Relaxed surfaces of BaYFeCuO5 (P4/nmm)

Miller indices refer to the conventional cell with roughly a = 5.5 Å, c = 7.7 Å. A slab's termination, or an adsorbate's site, needn't be the most stable one. Unless it was free, the lattice is the bulk crystal's, which may come from another functional.

A (001) slab (4 Ba, 4 Cu, 4 Fe, 20 O and 4 Y atoms), relaxed in r2SCAN+U with the first 13 atoms held:
36
Lattice="5.4812 0 0 0 5.4812 0 0 0 29.2276" pbc="T T F"
Fe 1.37 1.37 11.612
O 1.37 1.37 13.474
Ba 4.111 1.37 13.578
Ba 1.37 4.111 13.578
O 4.111 4.111 13.683
Fe 4.111 4.111 15.545
Cu 1.37 1.37 15.766
O 2.751 2.751 15.991
O 5.471 2.751 15.991
O 2.751 5.471 15.991
O 5.471 5.471 15.991
Y 4.111 1.37 17.401
Y 1.37 4.111 17.401
Fe 4.111 4.111 8.038
Cu 1.37 1.37 8.182
O 2.763 2.763 8.391
O 5.459 2.763 8.391
O 2.763 5.459 8.391
O 5.459 5.459 8.391
Y 4.111 1.37 9.745
Y 1.37 4.111 9.745
O 0.01 0.01 11.177
O 2.731 0.01 11.177
O 0.01 2.731 11.177
O 2.731 2.731 11.177
Cu 4.111 4.111 11.401
O 0.015 0.015 18.82
O 2.726 0.015 18.82
O 0.015 2.726 18.82
O 2.726 2.726 18.82
Cu 4.111 4.111 19.156
Fe 1.37 1.37 19.272
Ba 4.111 1.37 21.107
Ba 1.37 4.111 21.107
O 1.37 1.37 21.152
O 4.111 4.111 21.339

A (112) slab (16 Ba, 16 Cu, 16 Fe, 80 O and 16 Y atoms), relaxed in r2SCAN+U:
144
Lattice="7.7516 0 0 0 21.7744 0 0 0 26.5376" pbc="T T F"
O 0 6.691 8.038
O 0 17.578 8.038
O 3.876 10.028 8.473
O 0 10.054 8.467
O 0 20.941 8.467
O 3.876 20.916 8.473
O 1.907 2.221 8.75
O 5.845 2.221 8.75
O 1.907 13.109 8.75
O 5.845 13.109 8.75
Fe 0 8.223 9.024
Fe 0 19.11 9.024
Cu 3.876 2.379 9.052
Cu 3.876 13.267 9.052
Fe 0 2.46 9.161
Ba 1.882 5.58 9.2
Ba 5.869 5.58 9.2
Fe 0 13.347 9.161
Ba 1.882 16.467 9.2
Ba 5.869 16.467 9.2
Y 1.955 10.766 9.254
Y 5.796 10.766 9.254
Y 1.955 21.653 9.254
Y 5.796 21.653 9.254
Cu 3.876 8.438 9.487
Cu 3.876 19.325 9.487
O 1.929 8.394 9.582
O 5.823 8.394 9.582
O 1.929 19.281 9.582
O 5.823 19.281 9.582
O 0 4.03 10.162
O 0 14.917 10.162
O 3.876 1.07 10.43
O 3.876 11.957 10.43
O 0 1.112 10.451
O 3.876 4.12 10.466
O 0 11.999 10.451
O 3.876 15.007 10.466
O 0 7.107 10.943
O 3.876 7.058 10.872
O 3.876 17.945 10.872
O 0 17.994 10.943
O 1.959 10.405 11.553
O 5.793 10.405 11.553
O 1.959 21.292 11.553
O 5.793 21.292 11.553
Cu 0 10.628 11.805
Cu 0 21.516 11.805
Ba 1.942 2.636 11.863
Ba 5.809 2.636 11.863
Fe 3.876 5.367 11.875
Y 1.895 8.064 11.908
Y 5.857 8.064 11.908
Fe 3.876 10.737 11.915
Ba 1.942 13.523 11.863
Ba 5.809 13.523 11.863
Fe 3.876 16.254 11.875
Y 1.895 18.951 11.908
Y 5.857 18.951 11.908
Fe 3.876 21.624 11.915
Cu 0 5.564 12.122
Cu 0 16.452 12.122
O 1.959 5.681 12.228
O 5.793 5.681 12.228
O 1.959 16.568 12.228
O 5.793 16.568 12.228
O 3.876 9.06 12.949
O 3.876 19.947 12.949
O 0 9.072 13
O 0 19.959 13
O 3.876 1.153 13.223
O 3.876 12.04 13.223
O 0 1.305 13.314
O 0 12.192 13.314
O 3.876 4.273 13.537
O 3.876 15.16 13.537
O 0 4.285 13.588
O 0 15.172 13.588
O 1.917 7.664 14.31
O 5.835 7.664 14.31
O 1.917 18.551 14.31
O 5.835 18.551 14.31
Cu 3.876 7.781 14.416
Cu 3.876 18.668 14.416
Fe 0 2.608 14.623
Y 1.981 5.281 14.63
Y 5.771 5.281 14.63
Fe 0 13.495 14.623
Y 1.981 16.169 14.63
Y 5.771 16.169 14.63
Cu 3.876 2.717 14.732
Fe 0 7.978 14.662
Ba 1.933 10.709 14.675
Ba 5.818 10.709 14.675
Cu 3.876 13.604 14.732
Fe 0 18.866 14.662
Ba 1.933 21.597 14.675
Ba 5.818 21.597 14.675
O 1.917 2.94 14.985
O 5.835 2.94 14.985
O 1.917 13.827 14.985
O 5.835 13.827 14.985
O 3.876 6.238 15.595
O 3.876 17.125 15.595
O 0 6.287 15.665
O 0 17.174 15.665
O 3.876 1.346 16.086
O 0 1.388 16.108
O 0 9.225 16.072
O 3.876 12.233 16.086
O 0 12.275 16.108
O 0 20.112 16.072
O 3.876 9.315 16.376
O 3.876 20.202 16.376
O 1.947 4.951 16.955
O 5.805 4.951 16.955
O 1.947 15.838 16.955
O 5.805 15.838 16.955
Cu 0 4.907 17.05
Cu 0 15.795 17.05
Y 1.921 2.579 17.283
Y 5.831 2.579 17.283
Ba 1.994 7.765 17.338
Ba 5.758 7.765 17.338
Y 1.921 13.466 17.283
Y 5.831 13.466 17.283
Ba 1.994 18.653 17.338
Ba 5.758 18.653 17.338
Fe 3.876 10.885 17.377
Fe 3.876 21.772 17.377
Cu 0 0.078 17.486
Fe 3.876 5.122 17.514
Cu 0 10.966 17.486
Fe 3.876 16.009 17.514
O 1.969 0.236 17.788
O 5.782 0.236 17.788
O 1.969 11.124 17.788
O 5.782 11.124 17.788
O 0 3.317 18.064
O 3.876 3.291 18.071
O 0 14.204 18.064
O 3.876 14.179 18.071
O 3.876 6.654 18.5
O 3.876 17.541 18.5

A (001) slab (4 Ba, 4 Cu, 4 Fe, 20 O and 4 Y atoms), relaxed in r2SCAN+U:
36
Lattice="5.4812 0 0 0 5.4812 0 0 0 31.0898" pbc="T T F"
O 4.111 4.111 7.971
Ba 4.111 1.37 8.234
Fe 4.111 4.111 9.772
Cu 1.37 1.37 10.223
O 2.771 0.037 10.317
O 5.451 0.037 10.317
O 2.771 2.704 10.317
O 5.451 2.704 10.317
Y 1.37 4.111 11.631
Y 4.111 1.37 11.806
O 0.019 0.002 13.136
O 2.722 0.002 13.136
O 0.019 2.739 13.136
O 2.722 2.739 13.136
Cu 4.111 4.111 13.364
Fe 1.37 1.37 13.585
O 1.37 1.37 15.446
Ba 1.37 4.111 15.474
Ba 4.111 1.37 15.614
O 4.111 4.111 15.643
Fe 4.111 4.111 17.505
Cu 1.37 1.37 17.725
O 2.759 2.742 17.953
O 5.462 2.742 17.953
O 2.759 5.479 17.953
O 5.462 5.479 17.953
Y 1.37 4.111 19.283
Y 4.111 1.37 19.459
O 0.03 2.777 20.772
O 2.71 2.777 20.772
O 0.03 5.444 20.772
O 2.71 5.444 20.772
Cu 4.111 4.111 20.866
Fe 1.37 1.37 21.317
Ba 1.37 4.111 22.856
O 1.37 1.37 23.119

A (111) slab (12 Ba, 12 Cu, 12 Fe, 60 O and 12 Y atoms), relaxed in r2SCAN+U:
108
Lattice="7.7516 0 0 0 17.1425 0 0 0 26.1707" pbc="T T F"
Ba 1.724 7.117 8.107
Ba 5.6 15.688 8.107
O 1.893 3.624 8.437
O 5.769 12.196 8.437
O 5.861 3.665 8.576
O 1.985 12.236 8.576
Fe 0.019 4.049 8.831
Cu 3.883 4.045 8.775
Cu 0.008 12.616 8.774
Fe 3.895 12.62 8.831
O 3.975 0.533 9.029
O 0.099 9.105 9.029
O 7.677 0.573 9.068
O 3.801 9.144 9.067
O 0.134 5.782 9.448
O 4.009 14.354 9.449
O 3.695 6.039 9.485
O 7.571 14.611 9.485
Y 1.982 1.607 9.678
Y 5.858 10.178 9.678
Y 5.809 1.711 9.781
Y 1.933 10.282 9.781
O 0.049 3.027 10.415
O 3.849 2.989 10.385
Fe 3.913 7.705 10.36
O 3.925 11.598 10.415
O 7.725 11.561 10.385
Fe 0.037 16.277 10.36
Cu 7.738 7.959 10.61
Cu 3.862 16.53 10.61
O 1.946 8.031 10.693
O 5.794 8.103 10.736
O 5.822 16.602 10.693
O 1.918 16.674 10.736
Ba 5.827 5.192 11.226
Ba 1.951 13.763 11.226
Ba 1.954 5.08 11.357
Ba 5.83 13.652 11.357
O 1.972 2.02 12.013
O 5.802 1.995 12.017
O 1.926 10.566 12.017
O 5.848 10.591 12.013
Cu 0.012 2.283 12.192
Cu 3.887 10.854 12.192
Fe 3.892 2.448 12.256
Fe 0.016 11.02 12.256
O 3.88 7.216 12.367
O 7.737 7.207 12.426
O 0.004 15.787 12.367
O 3.861 15.778 12.426
O 3.93 4.109 13.062
O 7.697 4.271 13.109
Y 1.973 8.453 13.074
Y 5.778 8.498 13.097
O 0.054 12.68 13.062
O 3.821 12.842 13.109
Y 5.849 17.024 13.074
Y 1.903 17.069 13.097
O 3.891 1.173 13.745
O 0.015 9.744 13.745
O 7.747 1.163 13.804
O 3.871 9.735 13.804
Fe 7.736 5.931 13.915
Fe 3.86 14.502 13.915
Cu 3.864 6.097 13.979
Cu 7.74 14.668 13.979
O 1.904 6.36 14.157
O 5.826 6.385 14.154
O 5.779 14.931 14.157
O 1.95 14.956 14.154
Ba 1.921 3.299 14.814
Ba 5.797 11.87 14.814
Ba 5.801 3.188 14.945
Ba 1.925 11.759 14.945
O 5.833 0.277 15.435
O 1.958 8.848 15.435
O 1.93 0.349 15.477
O 5.805 8.92 15.477
Cu 3.89 0.421 15.561
Cu 0.014 8.992 15.561
Fe 7.715 0.674 15.811
O 0.027 5.39 15.785
O 3.827 5.353 15.755
Fe 3.839 9.246 15.811
O 7.703 13.924 15.755
O 3.903 13.961 15.785
Y 5.819 6.669 16.39
Y 1.943 15.24 16.39
Y 1.894 6.773 16.493
Y 5.77 15.344 16.493
O 0.18 2.34 16.685
O 3.742 2.597 16.722
O 4.056 10.911 16.685
O 7.618 11.169 16.722
O 3.951 7.806 17.103
O 7.653 7.846 17.142
O 0.075 16.378 17.103
O 3.777 16.418 17.142
Fe 3.857 4.331 17.34
Fe 7.733 12.902 17.34
Cu 7.744 4.335 17.396
Cu 3.868 12.906 17.396
O 5.766 4.715 17.595
O 1.891 13.286 17.595
O 1.982 4.755 17.734
O 5.858 13.327 17.734
Ba 2.152 1.262 18.064
Ba 6.028 9.834 18.064

A (113) slab (20 Ba, 20 Cu, 20 Fe, 100 O and 20 Y atoms, net moment 0.2 μB), relaxed in r2SCAN+U with the first 94 atoms held:
180
Lattice="7.7516 0 0 0 27.8309 0 0 0 29.6742" pbc="T T F"
O 0 8.752 12.174
O 3.876 8.776 12.159
O 0 22.691 12.159
O 3.876 22.668 12.174
Ba 1.938 4.2 12.28
Ba 5.814 4.2 12.28
Ba 1.938 18.115 12.28
Ba 5.814 18.115 12.28
O 0 13.54 12.401
O 3.876 13.563 12.385
O 0 27.479 12.385
O 3.876 27.455 12.401
Fe 0 6.9 12.858
Fe 3.876 20.815 12.858
Cu 3.876 7.021 13.043
Cu 0 20.937 13.043
O 1.924 7.145 13.231
O 5.828 7.145 13.231
O 1.952 21.06 13.231
O 5.799 21.06 13.231
O 0 2.523 13.257
Y 1.938 9.538 13.344
Y 5.814 9.538 13.344
O 3.876 16.439 13.257
Y 1.938 23.454 13.344
Y 5.814 23.454 13.344
O 3.876 2.638 13.431
O 0 16.553 13.431
O 1.924 11.932 13.458
O 5.828 11.932 13.458
O 1.952 25.848 13.458
O 5.799 25.848 13.458
Cu 3.876 12.056 13.645
Cu 0 25.971 13.645
Fe 0 12.177 13.83
Fe 3.876 26.093 13.83
O 0 5.537 14.288
O 3.876 5.514 14.303
O 0 19.429 14.303
O 3.876 19.453 14.288
Ba 1.938 0.961 14.409
Ba 5.814 0.961 14.409
Ba 1.938 14.877 14.409
Ba 5.814 14.877 14.409
O 0 10.325 14.514
O 3.876 10.301 14.53
O 0 24.217 14.53
O 3.876 24.24 14.514
Fe 3.876 3.661 14.987
Fe 0 17.577 14.987
Cu 0 3.783 15.172
Cu 3.876 17.698 15.172
O 1.952 3.906 15.36
O 5.799 3.906 15.36
O 0 13.2 15.386
O 1.924 17.822 15.36
O 5.828 17.822 15.36
O 3.876 27.116 15.386
Y 1.938 6.3 15.474
Y 5.814 6.3 15.474
Y 1.938 20.215 15.474
Y 5.814 20.215 15.474
O 1.952 8.694 15.587
O 5.799 8.694 15.587
O 3.876 13.315 15.561
O 1.924 22.609 15.587
O 5.828 22.609 15.587
O 0 27.23 15.561
Cu 0 8.817 15.775
Cu 3.876 22.733 15.775
Fe 3.876 8.939 15.96
Fe 0 22.854 15.96
O 0 2.275 16.433
O 3.876 2.299 16.417
O 0 16.214 16.417
O 3.876 16.191 16.433
Ba 1.938 11.638 16.538
Ba 5.814 11.638 16.538
Ba 1.938 25.554 16.538
Ba 5.814 25.554 16.538
O 3.876 7.086 16.644
O 0 21.002 16.644
O 0 7.063 16.659
O 3.876 20.978 16.659
Fe 0 0.423 17.117
Fe 3.876 14.338 17.117
Cu 3.876 0.544 17.302
Cu 0 14.46 17.302
O 1.924 0.668 17.49
O 5.828 0.668 17.49
O 3.876 9.962 17.516
O 1.952 14.583 17.49
O 5.799 14.583 17.49
O 0 23.877 17.516
O 0 1.349 8.241
O 3.876 1.348 8.308
Fe 3.876 27.333 8.748
Cu 0 27.389 8.889
O 1.97 27.467 9.016
O 5.782 27.467 9.016
Y 1.887 1.994 9.149
Y 5.864 1.994 9.149
O 1.968 4.433 9.106
O 5.783 4.433 9.106
O 3.876 8.869 9.27
Cu 0 4.518 9.427
Fe 3.876 4.566 9.573
O 0 25.849 10.112
O 3.876 25.922 10.1
Ba 1.99 7.572 10.22
Ba 5.761 7.572 10.22
O 0 12.058 10.206
O 3.876 12.071 10.215
O 0 2.948 10.488
Fe 3.876 10.191 10.525
O 3.876 2.993 10.553
Fe 0 24.062 10.816
O 3.876 5.897 10.887
Cu 0 10.346 11.004
Cu 3.876 24.155 10.969
O 1.936 10.321 11.127
O 5.816 10.321 11.127
O 0 5.936 11.238
Y 1.92 12.647 11.168
Y 5.832 12.647 11.168
O 1.897 24.293 11.156
O 5.855 24.293 11.156
Y 1.938 26.613 11.18
Y 5.813 26.613 11.18
O 1.911 1.239 11.319
O 5.84 1.239 11.319
O 1.973 15.294 11.291
O 5.778 15.294 11.291
Cu 3.876 1.37 11.581
Cu 0 15.245 11.571
O 3.876 19.45 11.565
Fe 0 1.469 11.728
Fe 3.876 15.291 11.74
Y 1.975 3.063 17.611
Y 5.776 3.063 17.611
Y 1.936 17.078 17.62
Y 5.815 17.078 17.62
O 1.908 5.471 17.713
O 5.844 5.471 17.713
O 0 10.128 17.666
O 1.919 19.443 17.698
O 5.832 19.443 17.698
Cu 0 19.406 17.808
Cu 3.876 5.615 17.946
O 3.876 23.858 17.945
Fe 0 5.705 18.118
Fe 3.876 19.567 18.292
O 0 26.789 18.33
O 3.876 26.757 18.309
Ba 1.912 8.345 18.541
Ba 5.839 8.345 18.541
O 0 17.713 18.594
O 3.876 17.698 18.598
Ba 1.987 22.184 18.584
Ba 5.765 22.184 18.584
O 3.876 3.835 18.761
O 0 3.885 18.848
Fe 3.876 25.169 19.269
Cu 0 25.243 19.416
O 3.876 20.898 19.539
O 0 6.778 19.655
O 1.963 25.305 19.728
O 5.788 25.305 19.728
Y 1.924 27.737 19.701
Y 5.827 27.737 19.701
O 1.945 2.288 19.817
O 5.807 2.288 19.817
O 3.876 6.773 19.815
Cu 0 2.252 19.926
Fe 3.876 2.382 20.42
O 0 0.487 20.604
O 3.876 0.469 20.614
Ba 2.064 5.091 20.618
Ba 5.687 5.091 20.618
O 3.876 3.722 21.654
